Relaxed structures: Pnma Ru4Si3(001) on R32 Ni3S2(10-11)

3 cells of Ru4Si3(001) on 4 of Ni3S2(10-11), with [010] along [1-10-1]; the film is strained by +3.7% and +0.3% in the plane and −1.8% along its normal. The learned potential PET-MAD placed the film on the substrate, for up to three pairs of terminations. DFT then relaxed up to 6 Å on each side of the interface, with the rest of the substrate held and the rest of the film rigid, and the same atoms of each slab alone.

The strained slab of Pnma Ru4Si3(001) alone (48 Ru and 36 Si atoms), relaxed in r2SCAN+rVV10:
84
Lattice="4.0214 0 0 0.156 16.0847 0 0 0 28.8" pbc="T T F"
Si 1.82 1.902 6.665
Si 1.873 7.264 6.665
Si 1.924 12.625 6.665
Ru 1.834 4.642 6.776
Ru 1.886 10.003 6.776
Ru 1.938 15.365 6.776
Ru 3.831 2.709 7.566
Ru 3.883 8.071 7.566
Ru 3.935 13.432 7.566
Si 3.853 5.081 8.048
Si 3.905 10.442 8.048
Si 3.957 15.804 8.048
Ru 1.805 1.021 8.861
Ru 1.857 6.383 8.861
Ru 1.909 11.744 8.861
Ru 1.834 3.71 9.319
Ru 1.886 9.071 9.319
Ru 1.938 14.433 9.319
Si 3.832 2.425 9.971
Si 3.884 7.786 9.971
Si 3.936 13.148 9.971
Ru 3.807 0.043 10.48
Ru 3.858 5.405 10.48
Ru 3.91 10.766 10.48
Ru 1.81 1.896 11.497
Si 1.841 4.575 11.547
Ru 1.862 7.258 11.497
Si 1.893 9.936 11.547
Ru 1.914 12.619 11.497
Si 1.945 15.298 11.547
Si 3.812 1.073 12.709
Ru 3.839 3.637 12.742
Si 3.864 6.435 12.709
Ru 3.891 8.999 12.742
Si 3.916 11.796 12.709
Ru 3.943 14.361 12.742
Ru 1.795 0.138 13.784
Si 1.823 2.702 13.817
Ru 1.847 5.499 13.784
Si 1.875 8.064 13.817
Ru 1.899 10.861 13.784
Si 1.927 13.425 13.817
Si 3.845 4.524 15.005
Si 3.897 9.886 15.005
Si 3.949 15.248 15.005
Ru 3.826 1.861 15.053
Ru 3.878 7.222 15.053
Ru 3.93 12.584 15.053
Ru 1.829 3.692 16.03
Ru 1.881 9.053 16.03
Ru 1.933 14.415 16.03
Si 1.806 1.245 16.431
Si 1.858 6.606 16.431
Si 1.91 11.968 16.431
Ru 3.804 0.04 17.217
Ru 3.856 5.402 17.217
Ru 3.908 10.763 17.217
Ru 3.832 2.721 17.698
Ru 3.884 8.083 17.698
Ru 3.936 13.444 17.698
Si 1.833 3.86 18.578
Si 1.885 9.222 18.578
Si 1.937 14.583 18.578
Ru 1.802 1.007 18.86
Ru 1.853 6.368 18.86
Ru 1.905 11.73 18.86
Ru 3.853 4.581 19.782
Ru 3.905 9.942 19.782
Ru 3.957 15.304 19.782
Si 3.819 1.803 19.902
Si 3.871 7.165 19.902
Si 3.923 12.526 19.902
Ru 1.824 2.875 21.024
Ru 1.876 8.237 21.024
Ru 1.928 13.598 21.024
Si 1.849 5.352 21.155
Si 1.901 10.713 21.155
Si 1.953 16.075 21.155
Ru 3.814 0.906 22.069
Si 3.835 3.744 22.085
Ru 3.866 6.268 22.069
Si 3.887 9.106 22.085
Ru 3.918 11.63 22.069
Si 3.939 14.467 22.085

The interface (36 Ni, 48 Ru, 24 S and 36 Si atoms), relaxed in r2SCAN+rVV10:
144
Lattice="4.0214 0 0 0.156 16.0847 0 0 0 40.32" pbc="T T F"
S 1.015 1.051 6.66
S 1.054 5.072 6.66
S 1.093 9.093 6.66
S 1.132 13.114 6.66
Ni 3.016 0.219 6.793
Ni 3.055 4.24 6.793
Ni 3.094 8.261 6.793
Ni 3.133 12.283 6.793
Ni 1.098 3.072 7.653
Ni 1.137 7.093 7.653
Ni 1.176 11.114 7.653
Ni 1.215 15.136 7.653
S 3.122 3.098 8.684
S 3.161 7.119 8.684
S 3.2 11.14 8.684
S 3.239 15.161 8.684
Ni 0.121 1.109 8.75
Ni 0.16 5.13 8.75
Ni 0.199 9.151 8.75
Ni 0.238 13.172 8.75
Ni 3.055 0.044 10.682
S 1.067 1.042 10.728
Ni 3.094 4.065 10.682
S 1.106 5.063 10.728
Ni 3.133 8.086 10.682
S 1.145 9.084 10.728
Ni 3.172 12.107 10.682
S 1.184 13.105 10.728
Ni 1.094 3.034 11.707
Ni 1.133 7.055 11.707
Ni 1.172 11.076 11.707
Ni 1.211 15.097 11.707
Ni 0.013 1.042 12.726
S 3.088 3.054 12.693
Ni 0.066 5.073 12.749
S 3.137 7.081 12.707
S 3.18 11.076 12.676
Ni 0.167 13.112 12.705
S 3.202 15.103 12.664
Ni 0.134 9.081 12.756
S 0.922 0.916 14.733
Ni 2.986 4.023 14.718
Ni 3.098 8.048 14.748
Ni 3.139 12.108 14.675
S 1.136 13.065 14.665
Ni 3.08 16.034 14.667
S 0.986 4.983 14.783
S 1.106 9.039 14.792
Ni 0.957 2.893 15.718
Ni 1.143 11.136 15.816
Ni 1.059 14.954 15.823
Ni 1.109 6.977 15.875
S 2.924 2.847 16.579
S 3.155 6.97 16.644
S 3.174 11.103 16.586
S 3.046 15.005 16.633
Ni 3.859 0.949 16.798
Ni 4.036 4.855 16.936
Ni 0.136 9.077 16.925
Ni 3.889 13.048 17.575
Ru 1.886 0.166 18.345
Si 1.813 3.748 18.333
Ru 1.914 6.174 18.409
Si 1.837 8.752 18.51
Ru 1.861 11.385 18.513
Si 1.877 13.847 18.654
Si 3.857 1.209 19.328
Ru 3.861 4.426 19.598
Ru 3.843 9.559 19.602
Si 3.897 6.877 19.657
Si 3.88 12.14 19.725
Ru 3.952 14.728 19.741
Ru 1.815 2.382 20.308
Ru 1.858 7.784 20.725
Si 1.949 15.94 20.704
Si 1.853 5.256 20.754
Si 1.879 10.504 20.787
Ru 1.909 12.988 20.889
Ru 3.802 0.713 21.809
Si 3.844 3.233 21.768
Si 3.889 8.68 21.915
Ru 3.86 6.004 21.975
Ru 3.902 11.237 21.984
Si 3.935 14.085 21.977
Ru 1.835 4.053 22.825
Ru 1.931 14.969 22.934
Ru 1.882 9.476 22.975
Si 1.805 1.296 23.323
Si 1.903 11.893 23.332
Si 1.854 6.492 23.368
Ru 3.824 2.417 24.109
Ru 3.876 7.778 24.109
Ru 3.928 13.14 24.109
Ru 3.845 5.097 24.603
Ru 3.897 10.458 24.603
Ru 3.949 15.82 24.603
Si 1.823 3.891 25.384
Si 1.875 9.252 25.384
Si 1.927 14.614 25.384
Ru 1.804 1.444 25.79
Ru 1.856 6.806 25.79
Ru 1.908 12.168 25.79
Si 3.809 0.616 26.817
Ru 3.827 3.28 26.765
Si 3.861 5.978 26.817
Ru 3.879 8.642 26.765
Si 3.913 11.339 26.817
Ru 3.931 14.003 26.765
Si 1.809 2.44 28.002
Ru 1.836 5.004 28.036
Si 1.861 7.801 28.002
Ru 1.888 10.365 28.036
Si 1.913 13.163 28.002
Ru 1.94 15.727 28.036
Ru 3.813 1.504 29.078
Si 3.841 4.069 29.111
Ru 3.865 6.866 29.078
Si 3.893 9.43 29.111
Ru 3.917 12.227 29.078
Si 3.945 14.792 29.111
Si 1.791 0.511 30.294
Si 1.843 5.873 30.294
Si 1.895 11.234 30.294
Ru 1.819 3.198 30.39
Ru 1.871 8.559 30.39
Ru 1.923 13.921 30.39
Ru 3.848 5.044 31.293
Ru 3.9 10.405 31.293
Ru 3.952 15.767 31.293
Si 3.823 2.353 31.489
Si 3.875 7.715 31.489
Si 3.927 13.076 31.489
Ru 1.801 1.268 32.562
Ru 1.853 6.63 32.562
Ru 1.905 11.991 32.562
Ru 1.821 4.034 32.993
Ru 1.873 9.396 32.993
Ru 1.925 14.757 32.993
Si 3.814 0.355 33.659
Ru 3.824 2.912 33.724
Si 3.866 5.717 33.659
Ru 3.876 8.273 33.724
Si 3.918 11.079 33.659
Ru 3.928 13.635 33.724

The strained slab of Pnma Ru4Si3(001) alone (48 Ru and 36 Si atoms), relaxed in r2SCAN+rVV10:
84
Lattice="4.0214 0 0 0.156 16.0847 0 0 0 28.8" pbc="T T F"
Ru 1.764 0.581 6.828
Si 1.797 3.2 6.822
Ru 1.815 5.942 6.828
Si 1.849 8.561 6.822
Ru 1.867 11.303 6.828
Si 1.901 13.923 6.822
Si 3.781 1.416 7.81
Ru 3.809 4.067 7.843
Si 3.833 6.778 7.81
Ru 3.861 9.428 7.843
Si 3.885 12.139 7.81
Ru 3.913 14.79 7.843
Si 1.815 5.167 9.015
Si 1.867 10.528 9.015
Si 1.919 15.89 9.015
Ru 1.784 2.337 9.078
Ru 1.836 7.698 9.078
Ru 1.888 13.06 9.078
Si 3.808 3.317 10.135
Si 3.859 8.678 10.135
Si 3.912 14.04 10.135
Ru 3.779 0.549 10.167
Ru 3.83 5.91 10.167
Ru 3.882 11.272 10.167
Ru 1.805 4.156 11.222
Ru 1.857 9.518 11.222
Ru 1.909 14.879 11.222
Si 1.779 1.235 11.533
Si 1.831 6.597 11.533
Si 1.883 11.958 11.533
Ru 3.8 2.39 12.351
Ru 3.852 7.752 12.351
Ru 3.904 13.113 12.351
Ru 3.821 5.071 12.845
Ru 3.873 10.432 12.845
Ru 3.925 15.794 12.845
Si 1.799 3.864 13.626
Si 1.851 9.226 13.626
Si 1.903 14.587 13.626
Ru 1.78 1.418 14.031
Ru 1.832 6.78 14.031
Ru 1.884 12.141 14.031
Ru 3.803 3.254 15.007
Ru 3.855 8.615 15.007
Ru 3.907 13.977 15.007
Si 3.785 0.59 15.059
Si 3.837 5.951 15.059
Si 3.889 11.313 15.059
Si 1.785 2.413 16.244
Si 1.837 7.775 16.244
Si 1.889 13.136 16.244
Ru 1.812 4.978 16.278
Ru 1.864 10.339 16.278
Ru 1.916 15.701 16.278
Ru 3.789 1.478 17.32
Ru 3.841 6.839 17.32
Ru 3.893 12.201 17.32
Si 3.817 4.042 17.352
Si 3.869 9.404 17.352
Si 3.921 14.766 17.352
Si 1.767 0.485 18.536
Si 1.819 5.846 18.536
Si 1.871 11.208 18.536
Ru 1.795 3.171 18.631
Ru 1.847 8.533 18.631
Ru 1.899 13.895 18.631
Ru 3.824 5.017 19.535
Ru 3.876 10.379 19.535
Ru 3.928 15.74 19.535
Si 3.799 2.327 19.73
Si 3.851 7.688 19.73
Si 3.903 13.05 19.73
Ru 1.777 1.242 20.803
Ru 1.829 6.603 20.803
Ru 1.881 11.965 20.803
Ru 1.797 4.008 21.235
Ru 1.849 9.369 21.235
Ru 1.901 14.731 21.235
Si 3.79 0.329 21.901
Si 3.842 5.691 21.901
Si 3.894 11.052 21.901
Ru 3.8 2.885 21.966
Ru 3.852 8.247 21.966
Ru 3.904 13.608 21.966

The interface (36 Ni, 48 Ru, 24 S and 36 Si atoms), relaxed in r2SCAN+rVV10:
144
Lattice="4.0214 0 0 0.156 16.0847 0 0 0 40.32" pbc="T T F"
S 1.015 1.051 6.546
S 1.054 5.072 6.546
S 1.093 9.093 6.546
S 1.132 13.114 6.546
Ni 3.016 0.219 6.679
Ni 3.055 4.24 6.679
Ni 3.094 8.261 6.679
Ni 3.133 12.283 6.679
Ni 1.098 3.072 7.538
Ni 1.137 7.093 7.538
Ni 1.176 11.114 7.538
Ni 1.215 15.136 7.538
Ni 0.121 1.109 8.636
S 3.122 3.098 8.569
Ni 0.16 5.13 8.636
S 3.161 7.119 8.569
Ni 0.199 9.151 8.636
S 3.2 11.14 8.569
Ni 0.238 13.172 8.636
S 3.239 15.161 8.569
Ni 3.055 0.044 10.568
S 1.067 1.042 10.613
Ni 3.094 4.065 10.568
S 1.106 5.063 10.613
Ni 3.133 8.086 10.568
S 1.145 9.084 10.613
Ni 3.172 12.107 10.568
S 1.184 13.105 10.613
Ni 1.094 3.034 11.592
Ni 1.133 7.055 11.592
Ni 1.172 11.076 11.592
Ni 1.211 15.097 11.592
Ni 0.051 1.052 12.587
S 3.086 3.043 12.553
Ni 0.057 5.065 12.613
S 3.127 7.074 12.584
Ni 0.108 9.088 12.641
S 3.178 11.096 12.588
Ni 0.173 13.101 12.637
S 3.221 15.099 12.56
S 1.022 1.019 14.548
Ni 3.024 0.058 14.553
Ni 2.969 3.982 14.559
S 0.967 4.948 14.626
Ni 3.038 8.033 14.621
Ni 3.144 12.055 14.621
S 1.034 8.987 14.674
S 1.156 13.049 14.661
Ni 1.01 6.908 15.626
Ni 0.945 2.909 15.7
Ni 1.185 15.162 15.676
Ni 1.154 10.979 15.761
S 3.215 15.104 16.437
S 2.928 2.961 16.526
S 2.975 6.88 16.508
S 3.195 10.966 16.51
Ni 3.904 4.976 16.713
Ni 0.198 13.093 16.765
Ni 4.092 8.863 16.853
Ni 3.782 1.013 17.393
Ru 1.937 4.186 18.261
Si 1.872 7.764 18.294
Ru 1.967 10.193 18.312
Ru 1.9 15.409 18.333
Si 1.879 12.766 18.368
Si 1.763 1.798 18.535
Si 3.909 5.227 19.232
Ru 3.881 13.534 19.419
Si 3.759 0.086 19.511
Ru 3.914 8.4 19.521
Si 3.954 10.957 19.466
Ru 3.837 2.613 19.677
Ru 1.867 6.379 20.272
Si 1.842 3.857 20.625
Ru 1.901 11.819 20.641
Si 1.936 14.463 20.633
Ru 1.797 0.872 20.726
Si 1.902 9.292 20.655
Ru 3.859 4.692 21.644
Ru 3.907 10.062 21.731
Ru 3.957 15.206 21.711
Si 3.887 7.107 21.819
Si 3.82 1.621 22.005
Si 3.93 12.518 21.96
Ru 1.877 8.185 22.738
Ru 1.824 2.862 22.782
Ru 1.928 13.563 22.851
Ru 1.795 0.175 23.314
Ru 1.847 5.536 23.314
Ru 1.899 10.898 23.314
Si 3.847 4.33 24.095
Si 3.899 9.692 24.095
Si 3.951 15.053 24.095
Ru 3.828 1.884 24.5
Ru 3.879 7.246 24.5
Ru 3.932 12.607 24.5
Si 1.811 1.056 25.528
Ru 1.829 3.72 25.476
Si 1.863 6.417 25.528
Ru 1.881 9.081 25.476
Si 1.915 11.779 25.528
Ru 1.933 14.443 25.476
Ru 3.808 0.082 26.747
Si 3.833 2.879 26.713
Ru 3.859 5.444 26.747
Si 3.885 8.241 26.713
Ru 3.911 10.805 26.747
Si 3.937 13.602 26.713
Ru 1.815 1.944 27.789
Si 1.843 4.508 27.821
Ru 1.867 7.305 27.789
Si 1.895 9.87 27.821
Ru 1.919 12.667 27.789
Si 1.947 15.232 27.821
Si 3.814 0.969 29.01
Si 3.865 6.33 29.01
Si 3.917 11.692 29.01
Ru 3.846 3.667 29.058
Ru 3.898 9.028 29.058
Ru 3.95 14.39 29.058
Ru 1.797 0.153 30.042
Ru 1.849 5.514 30.042
Ru 1.901 10.876 30.042
Si 1.823 3.102 30.531
Si 1.875 8.464 30.531
Si 1.927 13.825 30.531
Ru 3.822 1.834 31.219
Ru 3.874 7.195 31.219
Ru 3.926 12.557 31.219
Ru 3.85 4.514 31.638
Ru 3.902 9.875 31.638
Ru 3.954 15.237 31.638
Si 1.805 0.451 32.495
Si 1.857 5.813 32.495
Si 1.909 11.175 32.495
Ru 1.826 2.852 32.953
Ru 1.878 8.214 32.953
Ru 1.93 13.575 32.953
Ru 3.826 0.866 33.746
Ru 3.878 6.227 33.746
Ru 3.93 11.589 33.746
Si 3.838 3.674 33.833
Si 3.89 9.035 33.833
Si 3.942 14.397 33.833

The strained slab of Pnma Ru4Si3(001) alone (48 Ru and 36 Si atoms), relaxed in r2SCAN+rVV10:
84
Lattice="4.0214 0 0 0.156 16.0847 0 0 0 28.8" pbc="T T F"
Si 1.812 1.896 6.696
Ru 1.827 4.59 6.697
Si 1.864 7.258 6.696
Ru 1.879 9.952 6.696
Si 1.916 12.619 6.696
Ru 1.931 15.313 6.696
Si 3.793 0.138 7.638
Si 3.845 5.5 7.638
Si 3.897 10.862 7.638
Ru 3.821 2.7 7.714
Ru 3.873 8.062 7.713
Ru 3.925 13.424 7.713
Ru 1.793 0.979 8.946
Si 1.829 3.789 8.902
Ru 1.845 6.341 8.946
Si 1.88 9.15 8.902
Ru 1.897 11.703 8.946
Si 1.933 14.511 8.902
Ru 3.844 4.544 9.927
Ru 3.896 9.905 9.927
Ru 3.948 15.266 9.927
Si 3.814 1.693 10.184
Si 3.866 7.055 10.184
Si 3.918 12.416 10.184
Ru 1.816 2.823 11.081
Ru 1.868 8.185 11.082
Ru 1.92 13.547 11.082
Ru 1.786 0.143 11.574
Ru 1.838 5.505 11.574
Ru 1.89 10.866 11.574
Si 3.838 4.298 12.356
Si 3.89 9.66 12.356
Si 3.942 15.022 12.356
Ru 3.818 1.852 12.761
Ru 3.87 7.214 12.761
Ru 3.922 12.575 12.761
Ru 1.82 3.688 13.737
Ru 1.872 9.049 13.737
Ru 1.924 14.411 13.737
Si 1.802 1.024 13.788
Si 1.854 6.385 13.788
Si 1.906 11.747 13.788
Ru 3.798 0.05 15.008
Si 3.823 2.847 14.974
Ru 3.85 5.412 15.008
Si 3.875 8.209 14.974
Ru 3.902 10.773 15.008
Si 3.927 13.57 14.974
Ru 1.806 1.912 16.05
Ru 1.858 7.274 16.05
Ru 1.91 12.635 16.05
Si 1.834 4.477 16.082
Si 1.885 9.838 16.082
Si 1.937 15.2 16.082
Si 3.804 0.937 17.271
Ru 3.837 3.635 17.319
Si 3.856 6.299 17.271
Ru 3.889 8.996 17.319
Si 3.908 11.66 17.271
Ru 3.941 14.358 17.319
Ru 1.788 0.121 18.302
Ru 1.84 5.482 18.302
Ru 1.892 10.844 18.302
Si 1.814 3.07 18.792
Si 1.866 8.432 18.792
Si 1.918 13.793 18.792
Ru 3.813 1.802 19.48
Ru 3.865 7.164 19.48
Ru 3.917 12.525 19.48
Ru 3.841 4.482 19.899
Ru 3.893 9.844 19.899
Ru 3.945 15.205 19.899
Si 1.796 0.419 20.756
Si 1.848 5.781 20.756
Si 1.9 11.143 20.756
Ru 1.817 2.82 21.214
Ru 1.869 8.182 21.214
Ru 1.921 13.544 21.214
Ru 3.816 0.834 22.007
Ru 3.869 6.195 22.007
Ru 3.921 11.557 22.007
Si 3.829 3.642 22.094
Si 3.881 9.003 22.094
Si 3.933 14.365 22.094
